Relaxed structures from a DFT study of Ni on Rh's site at the 1/2⟨110⟩ 60° dislocation in Rh (Fm-3m)

They can include metastable forms and reference structures, such as a clean host or a free molecule. Learned potentials proposed many of the starting structures, and made any amorphous part.

The defect in the dipole's cell (NiRh629), relaxed in PBEsol with the first 423 atoms held:
630
Lattice="40.6923 0 -0.6684 1.2043 26.2167 0.6924 0 0 8.0214" pbc="T T T"
Rh 19.523 1.009 -0.283
Rh 39.639 9.877 -0.299
Rh 25.884 3.016 -0.175
Rh 21.156 3.115 -0.21
Rh 22.783 5.244 -0.15
Rh 38.204 7.618 -0.202
Rh 35.098 9.699 -0.171
Rh 36.579 11.949 -0.233
Rh 33.828 0.95 -0.06
Rh 30.61 3.037 -0.112
Rh 35.337 3.162 -0.056
Rh 27.461 5.187 -0.125
Rh 32.133 5.243 -0.098
Rh 36.815 5.379 -0.078
Rh 24.398 7.395 -0.107
Rh 29.011 7.377 -0.102
Rh 19.806 7.525 -0.113
Rh 33.62 7.463 -0.122
Rh 38.6 1.124 0.007
Rh 40.088 3.338 0.003
Rh 2.021 7.829 0.24
Rh 0.868 5.543 0.703
Rh 38.303 25.131 0.701
Rh 2.701 1.299 0.774
Rh 40.088 20.876 0.786
Rh 41.566 23.092 0.764
Rh 7.524 1.367 0.937
Rh 4.237 3.482 0.891
Rh 40.325 14.306 0.942
Rh 38.699 18.637 0.91
Rh 17.13 1.117 1.041
Rh 12.33 1.321 1.006
Rh 9.119 3.534 1.036
Rh 40.47 7.722 1.049
Rh 38.845 12.043 1.031
Rh 23.523 3.05 1.142
Rh 18.78 3.206 1.115
Rh 13.991 3.427 1.091
Rh 5.761 5.64 1.101
Rh 37.373 9.78 1.11
Rh 28.246 3.013 1.191
Rh 25.124 5.201 1.198
Rh 29.797 5.202 1.227
Rh 20.435 5.313 1.179
Rh 34.471 5.305 1.249
Rh 15.682 5.508 1.171
Rh 10.679 5.668 1.161
Rh 22.096 7.448 1.227
Rh 26.704 7.371 1.234
Rh 31.317 7.41 1.23
Rh 35.918 7.533 1.186
Rh 17.535 7.624 1.223
Rh 13.092 7.872 1.235
Rh 36.211 1.033 1.312
Rh 32.972 3.09 1.255
Rh 37.709 3.246 1.306
Rh 39.172 5.462 1.281
Rh 8.712 7.89 1.279
Rh 19.139 9.757 1.275
Rh 14.644 9.988 1.295
Rh 10.167 10.113 1.344
Rh 16.198 12.118 1.341
Rh 4.257 7.856 1.431
Rh 5.706 10.07 1.444
Rh 7.198 12.293 1.428
Rh 11.697 12.292 1.371
Rh 13.247 14.443 1.402
Rh 8.709 14.504 1.432
Rh 14.805 16.59 1.442
Rh 2.382 25.305 1.436
Rh 2.685 12.212 1.54
Rh 4.172 14.444 1.496
Rh 1.112 16.556 1.548
Rh 5.676 16.668 1.478
Rh 10.244 16.691 1.451
Rh 16.405 18.732 1.489
Rh 2.59 18.792 1.498
Rh 7.199 18.879 1.478
Rh 11.812 18.861 1.483
Rh 4.077 21.012 1.474
Rh 13.427 21.012 1.526
Rh 8.749 21.069 1.501
Rh 5.6 23.218 1.488
Rh 7.151 25.407 1.544
Rh 1.209 9.975 1.613
Rh 15.054 23.141 1.586
Rh 10.326 23.24 1.551
Rh 11.919 25.398 1.622
Rh 16.687 25.248 1.658
Rh 35.906 25.035 1.999
Rh 0.304 1.219 2.051
Rh 1.797 3.434 2.077
Rh 39.194 23.009 2.075
Rh 40.692 25.222 2.07
Rh 5.11 1.342 2.204
Rh 40.986 18.722 2.196
Rh 9.931 1.367 2.315
Rh 6.673 3.512 2.323
Rh 3.327 5.594 2.303
Rh 41.111 12.137 2.288
Rh 39.531 16.474 2.272
Rh 19.523 1.009 2.391
Rh 14.732 1.227 2.363
Rh 16.392 3.313 2.441
Rh 11.568 3.517 2.406
Rh 39.639 9.877 2.374
Rh 36.579 11.949 2.441
Rh 38.059 14.212 2.351
Rh 25.884 3.016 2.499
Rh 21.156 3.115 2.464
Rh 22.783 5.244 2.524
Rh 27.461 5.187 2.549
Rh 18.073 5.403 2.511
Rh 13.223 5.612 2.504
Rh 8.193 5.663 2.482
Rh 38.204 7.618 2.472
Rh 35.098 9.699 2.502
Rh 33.828 0.95 2.613
Rh 30.61 3.037 2.562
Rh 35.337 3.162 2.617
Rh 32.133 5.243 2.576
Rh 36.815 5.379 2.596
Rh 24.398 7.395 2.567
Rh 29.011 7.377 2.572
Rh 19.806 7.525 2.561
Rh 33.62 7.463 2.552
Rh 15.296 7.746 2.563
Rh 10.905 7.923 2.589
Rh 16.886 9.868 2.619
Rh 38.6 1.124 2.681
Rh 40.088 3.338 2.677
Rh 6.492 7.859 2.666
Rh 7.936 10.096 2.723
Rh 12.404 10.082 2.652
Rh 18.446 12.002 2.666
Rh 13.949 12.223 2.691
Rh 9.446 12.31 2.731
Rh 15.511 14.36 2.73
Rh 4.946 12.263 2.812
Rh 6.442 14.485 2.795
Rh 10.978 14.492 2.751
Rh 3.393 16.621 2.843
Rh 7.96 16.694 2.798
Rh 12.528 16.655 2.783
Rh 4.893 18.845 2.82
Rh 14.114 18.809 2.823
Rh 9.506 18.885 2.816
Rh 1.739 20.95 2.801
Rh 6.413 21.054 2.822
Rh 3.238 23.165 2.794
Rh 4.764 25.371 2.82
Rh 2.021 7.829 2.913
Rh 3.464 10.04 2.855
Rh 1.901 14.385 2.884
Rh 15.775 20.943 2.871
Rh 11.086 21.055 2.852
Rh 17.43 23.051 2.935
Rh 7.963 23.243 2.859
Rh 12.687 23.206 2.908
Rh 9.538 25.418 2.928
Rh 19.08 25.14 3.009
Rh 14.3 25.339 2.979
Rh 2.701 1.299 3.447
Rh 0.868 5.543 3.376
Rh 41.566 23.092 3.438
Rh 38.303 25.131 3.375
Rh 40.088 20.876 3.459
Rh 7.524 1.367 3.611
Rh 4.237 3.482 3.565
Rh 40.325 14.306 3.616
Rh 38.699 18.637 3.584
Rh 17.13 1.117 3.714
Rh 12.33 1.321 3.679
Rh 9.119 3.534 3.71
Rh 40.47 7.722 3.722
Rh 38.845 12.043 3.705
Rh 23.523 3.05 3.816
Rh 18.78 3.206 3.788
Rh 13.991 3.427 3.765
Rh 15.682 5.508 3.845
Rh 5.761 5.64 3.775
Rh 10.679 5.668 3.835
Rh 37.373 9.78 3.784
Rh 28.247 3.013 3.864
Rh 32.972 3.09 3.929
Rh 25.124 5.201 3.871
Rh 29.797 5.202 3.901
Rh 20.435 5.313 3.852
Rh 34.471 5.305 3.923
Rh 22.096 7.448 3.901
Rh 26.704 7.371 3.908
Rh 31.317 7.41 3.904
Rh 35.918 7.533 3.86
Rh 17.535 7.624 3.897
Rh 13.092 7.872 3.909
Rh 19.139 9.757 3.949
Rh 36.211 1.033 3.985
Rh 37.709 3.246 3.98
Rh 39.172 5.462 3.955
Rh 8.712 7.89 3.953
Rh 14.644 9.988 3.969
Rh 10.167 10.113 4.018
Rh 16.198 12.118 4.015
Rh 11.697 12.292 4.044
Rh 4.257 7.856 4.105
Rh 5.706 10.07 4.117
Rh 7.198 12.293 4.102
Rh 13.247 14.443 4.076
Rh 8.709 14.504 4.106
Rh 14.805 16.59 4.116
Rh 10.244 16.691 4.125
Rh 4.077 21.012 4.148
Rh 2.382 25.305 4.11
Rh 2.685 12.212 4.213
Rh 4.172 14.444 4.17
Rh 1.112 16.556 4.222
Rh 5.676 16.668 4.152
Rh 16.405 18.732 4.162
Rh 2.59 18.792 4.172
Rh 7.199 18.879 4.152
Rh 11.812 18.861 4.156
Rh 13.427 21.012 4.2
Rh 8.749 21.069 4.175
Rh 5.6 23.218 4.161
Rh 10.326 23.24 4.225
Rh 7.151 25.407 4.217
Rh 1.209 9.975 4.286
Rh 15.054 23.141 4.26
Rh 16.687 25.248 4.332
Rh 11.919 25.398 4.295
Rh 0.304 1.219 4.725
Rh 39.194 23.009 4.749
Rh 35.906 25.035 4.672
Rh 40.692 25.222 4.744
Rh 1.797 3.434 4.751
Rh 5.11 1.342 4.877
Rh 39.531 16.474 4.946
Rh 40.986 18.722 4.87
Rh 14.732 1.227 5.036
Rh 9.931 1.367 4.989
Rh 6.672 3.512 4.996
Rh 3.327 5.594 4.977
Rh 39.639 9.877 5.048
Rh 41.111 12.137 4.962
Rh 38.059 14.212 5.025
Rh 19.523 1.009 5.065
Rh 21.156 3.115 5.138
Rh 16.392 3.313 5.115
Rh 11.568 3.517 5.079
Rh 38.204 7.618 5.146
Rh 36.579 11.949 5.114
Rh 25.884 3.016 5.173
Rh 30.61 3.037 5.236
Rh 22.783 5.244 5.198
Rh 27.461 5.187 5.223
Rh 32.133 5.243 5.25
Rh 18.073 5.403 5.184
Rh 13.223 5.612 5.177
Rh 8.193 5.663 5.156
Rh 24.398 7.395 5.241
Rh 29.011 7.377 5.246
Rh 19.806 7.525 5.234
Rh 33.62 7.463 5.226
Rh 15.296 7.746 5.237
Rh 35.098 9.699 5.176
Rh 33.828 0.95 5.287
Rh 35.337 3.162 5.291
Rh 40.088 3.338 5.35
Rh 36.815 5.379 5.27
Rh 6.492 7.859 5.34
Rh 10.905 7.923 5.263
Rh 16.886 9.868 5.293
Rh 12.404 10.082 5.325
Rh 18.446 12.002 5.34
Rh 38.6 1.124 5.354
Rh 7.936 10.096 5.397
Rh 13.949 12.223 5.365
Rh 9.446 12.31 5.404
Rh 15.511 14.36 5.403
Rh 10.978 14.492 5.425
Rh 3.464 10.04 5.529
Rh 4.946 12.263 5.486
Rh 6.442 14.485 5.469
Rh 3.393 16.621 5.517
Rh 7.96 16.694 5.472
Rh 12.528 16.655 5.456
Rh 4.893 18.845 5.494
Rh 14.114 18.809 5.497
Rh 9.506 18.885 5.49
Rh 1.739 20.95 5.475
Rh 15.775 20.943 5.544
Rh 6.413 21.054 5.496
Rh 11.086 21.055 5.526
Rh 3.238 23.165 5.468
Rh 7.963 23.243 5.533
Rh 4.764 25.371 5.494
Rh 2.021 7.829 5.587
Rh 1.901 14.385 5.557
Rh 17.43 23.051 5.608
Rh 12.687 23.206 5.582
Rh 9.538 25.418 5.602
Rh 19.08 25.14 5.682
Rh 14.3 25.339 5.653
Rh 0.868 5.543 6.05
Rh 38.303 25.131 6.049
Rh 2.701 1.299 6.121
Rh 40.088 20.876 6.133
Rh 41.566 23.092 6.112
Rh 4.237 3.482 6.239
Rh 7.524 1.367 6.284
Rh 40.325 14.306 6.29
Rh 38.699 18.637 6.258
Rh 17.13 1.117 6.388
Rh 12.33 1.321 6.353
Rh 13.991 3.427 6.438
Rh 9.119 3.534 6.383
Rh 5.761 5.64 6.449
Rh 40.47 7.722 6.396
Rh 38.845 12.043 6.378
Rh 23.523 3.05 6.489
Rh 28.247 3.013 6.538
Rh 18.78 3.206 6.462
Rh 25.124 5.201 6.545
Rh 20.435 5.313 6.526
Rh 15.682 5.508 6.518
Rh 10.679 5.668 6.509
Rh 35.918 7.533 6.533
Rh 37.373 9.78 6.457
Rh 32.972 3.09 6.603
Rh 29.797 5.202 6.575
Rh 34.471 5.305 6.596
Rh 39.172 5.462 6.629
Rh 22.096 7.448 6.574
Rh 26.704 7.371 6.581
Rh 31.317 7.41 6.577
Rh 17.535 7.624 6.571
Rh 8.712 7.89 6.627
Rh 13.092 7.872 6.583
Rh 19.139 9.757 6.622
Rh 14.644 9.988 6.643
Rh 36.211 1.033 6.659
Rh 37.709 3.246 6.654
Rh 10.167 10.113 6.691
Rh 16.198 12.118 6.689
Rh 11.697 12.292 6.718
Rh 4.257 7.856 6.778
Rh 5.706 10.071 6.791
Rh 7.198 12.293 6.775
Rh 4.172 14.444 6.843
Rh 13.247 14.443 6.75
Rh 8.709 14.504 6.78
Rh 14.805 16.59 6.79
Rh 5.676 16.668 6.826
Rh 10.244 16.691 6.799
Rh 16.405 18.732 6.836
Rh 2.59 18.792 6.846
Rh 7.199 18.879 6.826
Rh 11.812 18.861 6.83
Rh 4.077 21.012 6.821
Rh 8.749 21.069 6.848
Rh 5.6 23.218 6.835
Rh 2.382 25.305 6.784
Rh 2.685 12.212 6.887
Rh 1.112 16.556 6.895
Rh 13.427 21.012 6.874
Rh 15.054 23.141 6.934
Rh 10.326 23.24 6.898
Rh 7.151 25.407 6.891
Rh 1.209 9.975 6.96
Rh 16.687 25.248 7.006
Rh 11.919 25.398 6.969
Rh 35.906 25.035 7.346
Rh 0.304 1.219 7.398
Rh 1.797 3.434 7.424
Rh 39.194 23.009 7.422
Rh 40.692 25.222 7.417
Rh 40.986 18.722 7.544
Rh 5.11 1.342 7.551
Rh 41.111 12.137 7.635
Rh 39.531 16.474 7.62
Rh 14.732 1.227 7.71
Rh 9.931 1.367 7.662
Rh 6.672 3.512 7.67
Rh 3.327 5.594 7.651
Rh 38.059 14.212 7.698
Rh 16.392 3.313 7.788
Rh 11.568 3.517 7.753
Rh 8.193 5.663 7.829
Rh 18.073 5.403 7.858
Rh 13.223 5.612 7.851
Rh 15.296 7.746 7.911
Rh 10.905 7.924 7.936
Rh 6.492 7.859 8.014
Rh 16.886 9.868 7.967
Rh 12.404 10.082 7.999
Rh 18.446 12.002 8.014
Rh 13.949 12.223 8.038
Rh 7.936 10.096 8.07
Rh 9.446 12.31 8.078
Rh 15.511 14.36 8.078
Rh 6.442 14.485 8.143
Rh 10.978 14.492 8.1
Rh 7.96 16.694 8.146
Rh 12.528 16.655 8.131
Rh 1.739 20.95 8.149
Rh 3.238 23.165 8.142
Rh 3.464 10.04 8.202
Rh 4.946 12.263 8.16
Rh 1.901 14.385 8.232
Rh 3.393 16.621 8.191
Rh 4.893 18.845 8.168
Rh 14.114 18.809 8.171
Rh 9.506 18.885 8.164
Rh 15.775 20.943 8.219
Rh 6.413 21.054 8.171
Rh 11.086 21.055 8.2
Rh 7.963 23.243 8.207
Rh 4.764 25.371 8.168
Rh 17.43 23.051 8.283
Rh 12.687 23.206 8.256
Rh 14.3 25.339 8.327
Rh 9.538 25.418 8.276
Rh 19.08 25.14 8.357
Rh 29.053 0.843 -0.168
Rh 24.29 0.856 -0.245
Rh 33.528 14.042 -0.164
Rh 25.966 9.562 -0.076
Rh 30.536 9.585 -0.103
Rh 21.406 9.668 -0.067
Rh 27.504 11.746 -0.057
Rh 32.04 11.809 -0.121
Rh 29.017 13.955 -0.053
Rh 22.967 11.819 -0.027
Rh 24.521 13.964 0.006
Rh 26.062 16.124 0.031
Ni 27.526 18.319 0.095
Rh 23.161 18.397 0.14
Rh 25.489 20.58 0.218
Rh 30.436 20.607 0.276
Rh 27.072 22.7 0.34
Rh 22.211 22.835 0.284
Rh 23.876 24.936 0.37
Rh 28.673 24.878 0.439
Rh 31.963 22.766 0.485
Rh 33.504 24.952 0.603
Rh 35.341 20.711 0.678
Rh 36.813 22.916 0.706
Rh 37.263 16.378 1.008
Rh 26.67 0.834 1.122
Rh 21.909 0.918 1.071
Rh 35.793 14.118 1.094
Rh 34.185 18.426 1.136
Rh 31.442 0.881 1.229
Rh 32.818 9.634 1.206
Rh 34.311 11.87 1.166
Rh 31.268 13.989 1.236
Rh 32.745 16.214 1.193
Rh 23.682 9.601 1.266
Rh 28.252 9.558 1.251
Rh 25.234 11.759 1.298
Rh 29.771 11.765 1.253
Rh 20.702 11.9 1.319
Rh 26.771 13.935 1.319
Rh 28.272 16.158 1.318
Rh 22.268 14.039 1.359
Rh 17.769 14.257 1.384
Rh 23.824 16.178 1.398
Rh 19.336 16.394 1.431
Rh 25.37 18.319 1.44
Rh 29.69 18.388 1.36
Rh 20.939 18.519 1.485
Rh 22.953 20.649 1.547
Rh 18.133 20.853 1.54
Rh 27.987 20.563 1.558
Rh 24.628 22.737 1.644
Rh 19.814 22.945 1.609
Rh 32.877 20.66 1.748
Rh 29.519 22.73 1.725
Rh 26.273 24.881 1.736
Rh 21.475 25.032 1.687
Rh 31.089 24.905 1.845
Rh 34.409 22.82 1.976
Rh 37.728 20.792 2.103
Rh 36.429 18.533 2.333
Rh 24.29 0.855 2.429
Rh 35.001 16.281 2.437
Rh 29.054 0.844 2.505
Rh 33.527 14.042 2.509
Rh 25.966 9.562 2.598
Rh 30.535 9.586 2.571
Rh 21.406 9.668 2.607
Rh 27.503 11.743 2.616
Rh 22.965 11.814 2.647
Rh 32.04 11.81 2.553
Rh 29.017 13.959 2.617
Rh 30.504 16.185 2.602
Rh 31.941 18.398 2.61
Rh 24.519 13.961 2.679
Rh 20.019 14.144 2.709
Rh 26.056 16.131 2.705
Rh 21.582 16.276 2.755
Rh 17.078 16.501 2.775
Rh 27.514 18.346 2.775
Rh 23.16 18.39 2.801
Rh 18.691 18.635 2.827
Rh 25.491 20.576 2.891
Rh 30.432 20.609 2.947
Rh 20.514 20.751 2.88
Rh 27.077 22.702 3.014
Rh 22.211 22.834 2.959
Rh 23.875 24.936 3.044
Rh 28.676 24.879 3.112
Rh 31.963 22.768 3.158
Rh 33.504 24.953 3.277
Rh 35.337 20.71 3.352
Rh 36.811 22.916 3.38
Rh 21.909 0.918 3.744
Rh 37.263 16.378 3.681
Rh 26.67 0.833 3.796
Rh 34.311 11.87 3.839
Rh 35.793 14.118 3.768
Rh 34.176 18.427 3.811
Rh 31.443 0.881 3.903
Rh 23.682 9.6 3.94
Rh 28.252 9.558 3.925
Rh 32.818 9.634 3.88
Rh 29.769 11.774 3.927
Rh 31.268 13.992 3.909
Rh 32.746 16.215 3.866
Rh 25.234 11.76 3.971
Rh 20.701 11.899 3.994
Rh 26.77 13.933 3.992
Rh 22.267 14.038 4.033
Rh 28.284 16.146 3.998
Rh 17.769 14.258 4.058
Rh 23.819 16.174 4.073
Rh 19.338 16.395 4.105
Rh 25.33 18.317 4.136
Rh 29.725 18.389 4.053
Rh 20.953 18.52 4.16
Rh 22.96 20.646 4.219
Rh 18.133 20.853 4.213
Rh 28 20.578 4.254
Rh 24.627 22.736 4.317
Rh 19.814 22.945 4.282
Rh 32.872 20.659 4.421
Rh 29.525 22.733 4.4
Rh 26.275 24.877 4.41
Rh 21.475 25.032 4.36
Rh 31.092 24.907 4.52
Rh 34.407 22.818 4.65
Rh 37.729 20.792 4.776
Rh 36.429 18.533 5.006
Rh 24.29 0.856 5.103
Rh 35.001 16.281 5.109
Rh 29.054 0.844 5.179
Rh 30.535 9.586 5.244
Rh 32.04 11.81 5.226
Rh 33.527 14.042 5.183
Rh 25.966 9.562 5.272
Rh 21.406 9.668 5.281
Rh 27.503 11.743 5.29
Rh 22.964 11.814 5.32
Rh 29.018 13.956 5.295
Rh 30.508 16.183 5.279
Rh 31.945 18.399 5.301
Rh 24.519 13.961 5.353
Rh 20.019 14.145 5.383
Rh 26.056 16.131 5.382
Rh 21.582 16.277 5.431
Rh 17.078 16.501 5.449
Rh 27.518 18.335 5.435
Rh 23.162 18.394 5.502
Rh 18.69 18.635 5.499
Rh 25.488 20.578 5.562
Rh 30.422 20.604 5.624
Rh 20.517 20.751 5.552
Rh 22.211 22.834 5.631
Rh 27.08 22.7 5.691
Rh 23.876 24.936 5.717
Rh 31.957 22.764 5.832
Rh 28.676 24.877 5.787
Rh 35.34 20.711 6.026
Rh 33.502 24.951 5.951
Rh 36.812 22.916 6.054
Rh 21.909 0.918 6.418
Rh 35.793 14.118 6.441
Rh 37.263 16.378 6.355
Rh 26.67 0.834 6.469
Rh 34.311 11.87 6.513
Rh 32.747 16.213 6.541
Rh 34.186 18.426 6.484
Rh 31.441 0.879 6.577
Rh 23.682 9.601 6.615
Rh 28.252 9.559 6.599
Rh 32.818 9.634 6.553
Rh 25.234 11.759 6.645
Rh 29.771 11.765 6.601
Rh 31.268 13.989 6.584
Rh 20.702 11.901 6.668
Rh 26.77 13.935 6.666
Rh 22.269 14.04 6.707
Rh 17.769 14.258 6.731
Rh 28.279 16.15 6.675
Rh 23.825 16.179 6.749
Rh 19.336 16.395 6.779
Rh 25.377 18.322 6.831
Rh 29.696 18.391 6.752
Rh 20.939 18.519 6.834
Rh 27.958 20.539 6.948
Rh 22.956 20.65 6.894
Rh 18.133 20.853 6.887
Rh 24.627 22.739 6.99
Rh 19.814 22.945 6.956
Rh 21.475 25.032 7.034
Rh 32.874 20.659 7.095
Rh 29.509 22.722 7.072
Rh 26.273 24.881 7.084
Rh 31.086 24.901 7.193
Rh 34.408 22.819 7.324
Rh 37.729 20.792 7.45
Rh 36.431 18.533 7.681
Rh 35.002 16.28 7.784
Rh 30.504 16.18 7.952
Rh 31.946 18.398 7.967
Rh 20.019 14.145 8.057
Rh 21.584 16.278 8.103
Rh 17.078 16.501 8.123
Rh 18.687 18.634 8.174
Rh 20.516 20.752 8.227
